Relaxed structures: Pnma ZrPtGe(100) on I41/amd YSi2(001)

1 cell of ZrPtGe(100) on 2 of YSi2(001), with [010] along [010]; the film is strained by +2.9% and −0.6% in the plane and −0.9% along its normal. The learned potential PET-MAD placed the film on the substrate, for up to three pairs of terminations. DFT then relaxed up to 6 Å on each side of the interface, with the rest of the substrate held and the rest of the film rigid, and the same atoms of each slab alone.

The interface (8 Ge, 8 Pt, 16 Si, 8 Y and 8 Zr atoms), relaxed in r2SCAN+rVV10:
48
Lattice="3.9527 0 0 0 7.9054 0 0 0 40.32" pbc="T T F"
Si 1.979 3.947 6.902
Si 1.979 7.9 6.902
Y 0.004 1.974 7.998
Y 0.004 5.926 7.998
Si 1.98 3.949 9.19
Si 1.98 7.902 9.19
Si 1.98 1.973 10.439
Si 1.98 5.926 10.439
Y 0 3.951 11.631
Y 0 7.904 11.631
Si 1.976 1.976 12.748
Si 1.976 5.929 12.748
Si 0 1.976 14
Si 0 5.929 14
Y 1.976 3.924 14.979
Y 1.976 0.035 15.05
Si 0 2.072 16.3
Si 0 4.438 17.048
Si 0 7.817 17.324
Y 1.976 1.978 18.373
Y 1.976 6.096 18.563
Si 0 3.98 19.331
Si 0 0.123 19.836
Si 1.977 3.766 20.604
Zr 0 5.735 21.489
Zr 1.977 0.769 21.697
Pt 1.977 3.776 22.903
Ge 0 2.257 23.186
Ge 1.977 6.321 23.353
Pt 0.001 7.743 24.013
Zr 0.001 4.718 24.819
Zr 1.977 1.83 25.198
Pt 1.978 6.713 25.943
Ge 0.001 0.271 26.608
Ge 1.976 4.236 26.707
Pt 3.952 2.741 27.332
Zr 0.001 5.784 28.101
Zr 1.978 0.779 28.49
Pt 1.976 3.833 29.262
Ge 3.952 2.359 29.901
Ge 1.98 6.292 29.958
Pt 0.005 7.785 30.617
Zr 0.001 4.815 31.47
Zr 1.979 1.733 31.859
Pt 1.979 6.748 32.433
Ge 0.004 0.18 33.319
Ge 1.976 4.36 33.445
Pt 0.004 2.792 33.476

The strained slab of Pnma ZrPtGe(100) alone (8 Ge, 8 Pt and 8 Zr atoms), relaxed in r2SCAN+rVV10:
24
Lattice="3.9527 0 0 0 7.9054 0 0 0 25.6" pbc="T T F"
Zr 0.005 5.459 6.899
Zr 1.982 0.832 7.228
Pt 1.981 3.851 7.843
Ge 0.005 2.38 8.241
Ge 1.982 6.337 8.575
Pt 0.005 7.795 9.225
Zr 0.005 4.728 10.001
Zr 1.982 1.895 10.336
Pt 1.982 6.708 11.147
Ge 0.006 0.288 11.767
Ge 1.981 4.244 11.882
Pt 0.004 2.751 12.504
Zr 0.005 5.794 13.273
Zr 1.983 0.789 13.662
Pt 1.981 3.843 14.434
Ge 0.004 2.369 15.072
Ge 1.984 6.302 15.13
Pt 0.01 7.795 15.789
Zr 0.006 4.825 16.642
Zr 1.984 1.743 17.03
Pt 1.983 6.758 17.605
Ge 0.009 0.19 18.49
Pt 0.008 2.802 18.647
Ge 1.981 4.371 18.616

The interface (8 Ge, 8 Pt, 16 Si, 8 Y and 8 Zr atoms), relaxed in r2SCAN+rVV10:
48
Lattice="3.9527 0 0 0 7.9054 0 0 0 40.32" pbc="T T F"
Si 1.979 3.947 6.811
Si 1.979 7.9 6.811
Y 0.004 1.974 7.907
Y 0.004 5.926 7.907
Si 1.98 3.949 9.098
Si 1.98 7.902 9.098
Si 1.98 1.973 10.348
Si 1.98 5.926 10.348
Y 0 3.951 11.539
Y 0 7.904 11.539
Si 1.976 1.976 12.656
Si 1.976 5.929 12.656
Si 0 1.976 13.908
Si 0 5.929 13.908
Y 1.977 7.875 15.034
Y 1.978 3.959 15.073
Si 0.003 2.062 16.24
Si 0.002 5.786 16.285
Si 0.003 7.859 17.35
Si 0.004 3.969 17.843
Y 1.98 1.949 18.409
Y 1.981 5.852 18.954
Si 0.005 0.031 19.653
Si 0.005 3.82 20.187
Zr 1.982 0.515 21.383
Pt 1.982 3.445 21.492
Ge 1.982 5.936 22.37
Ge 0.006 2.146 22.59
Pt 0.006 7.467 23.289
Zr 0.006 4.585 23.961
Zr 1.982 1.671 24.446
Pt 1.983 6.502 25.192
Ge 0.007 0.06 25.819
Ge 1.982 4.053 25.849
Pt 0.004 2.546 26.542
Zr 0.006 5.589 27.311
Zr 1.984 0.584 27.7
Pt 1.981 3.632 28.472
Ge 0.004 2.151 29.095
Ge 1.984 6.108 29.179
Pt 0.009 7.572 29.845
Zr 0.006 4.608 30.613
Zr 1.982 1.53 31.01
Pt 1.986 6.592 31.74
Pt 0.005 2.627 32.633
Ge 0.007 0.184 32.671
Ge 1.98 4.066 32.849
Zr 0.006 5.641 33.595

The strained slab of Pnma ZrPtGe(100) alone (8 Ge, 8 Pt and 8 Zr atoms), relaxed in r2SCAN+rVV10:
24
Lattice="3.9527 0 0 0 7.9054 0 0 0 25.6" pbc="T T F"
Zr 1.986 0.621 6.718
Ge 0.009 2.211 7.453
Pt 1.985 3.614 7.666
Ge 1.984 6.063 7.724
Pt 0.008 7.575 8.498
Zr 0.008 4.682 9.314
Zr 1.985 1.661 9.68
Pt 1.985 6.585 10.453
Ge 0.009 0.119 11.12
Ge 1.984 4.076 11.197
Pt 0.006 2.596 11.841
Zr 0.008 5.639 12.609
Zr 1.986 0.634 12.998
Pt 1.983 3.682 13.77
Ge 0.006 2.2 14.393
Ge 1.986 6.157 14.478
Pt 0.011 7.622 15.143
Zr 0.008 4.658 15.911
Zr 1.984 1.58 16.308
Pt 1.988 6.642 17.038
Pt 0.007 2.677 17.931
Ge 0.009 0.234 17.97
Ge 1.982 4.115 18.147
Zr 0.008 5.691 18.894

The interface (8 Ge, 8 Pt, 16 Si, 8 Y and 8 Zr atoms), relaxed in r2SCAN+rVV10:
48
Lattice="3.9527 0 0 0 7.9054 0 0 0 40.32" pbc="T T F"
Si 1.979 3.947 6.994
Si 1.979 7.9 6.994
Y 0.004 1.974 8.09
Y 0.004 5.926 8.09
Si 1.98 3.949 9.281
Si 1.98 7.902 9.281
Si 1.98 1.973 10.53
Si 1.98 5.926 10.53
Y 0 3.951 11.722
Y 0 7.904 11.722
Si 1.976 1.976 12.839
Si 1.976 5.929 12.839
Si 0 1.976 14.091
Si 0 5.929 14.091
Y 1.975 3.949 15.217
Y 1.975 7.903 15.288
Si 3.95 2.052 16.521
Si 3.951 5.844 16.472
Si 3.951 7.874 17.739
Si 3.95 3.975 17.975
Y 1.974 5.923 18.83
Y 1.974 2.02 18.859
Si 3.949 0.238 20.104
Si 0 3.703 20.413
Pt 1.973 7.662 21.366
Ge 3.949 5.989 21.702
Ge 1.971 2.346 21.931
Pt 3.947 3.596 22.852
Zr 3.948 0.632 23.441
Zr 1.971 5.7 23.796
Pt 1.971 2.601 24.704
Ge 1.972 0.16 25.333
Ge 3.948 4.153 25.308
Pt 3.948 6.621 25.973
Zr 3.948 1.725 26.776
Zr 1.972 4.625 27.165
Pt 1.97 7.673 27.936
Ge 3.947 6.19 28.589
Ge 1.972 2.237 28.659
Pt 3.951 3.731 29.21
Zr 3.942 0.63 30.166
Zr 1.968 5.721 30.457
Pt 1.97 2.561 31.227
Ge 3.943 4.089 31.721
Ge 1.967 0.099 32.31
Pt 3.943 6.482 32.614
Zr 3.942 1.788 33.226
Zr 1.964 4.715 33.502

The strained slab of Pnma ZrPtGe(100) alone (8 Ge, 8 Pt and 8 Zr atoms), relaxed in r2SCAN+rVV10:
24
Lattice="3.9527 0 0 0 7.9054 0 0 0 25.6" pbc="T T F"
Pt 1.965 7.701 6.837
Ge 3.941 6.078 6.932
Ge 1.965 2.361 7.214
Pt 3.941 3.699 7.941
Zr 3.941 0.666 8.56
Zr 1.965 5.707 8.945
Pt 1.965 2.627 9.843
Ge 3.942 4.132 10.429
Ge 1.965 0.168 10.501
Pt 3.941 6.586 11.15
Zr 3.941 1.736 11.929
Zr 1.966 4.637 12.318
Pt 1.963 7.685 13.089
Ge 3.94 6.202 13.742
Ge 1.965 2.249 13.812
Pt 3.944 3.743 14.363
Zr 3.936 0.642 15.319
Zr 1.962 5.733 15.61
Pt 1.963 2.573 16.38
Ge 3.936 4.101 16.875
Ge 1.96 0.111 17.463
Pt 3.936 6.494 17.767
Zr 3.935 1.8 18.379
Zr 1.957 4.727 18.655
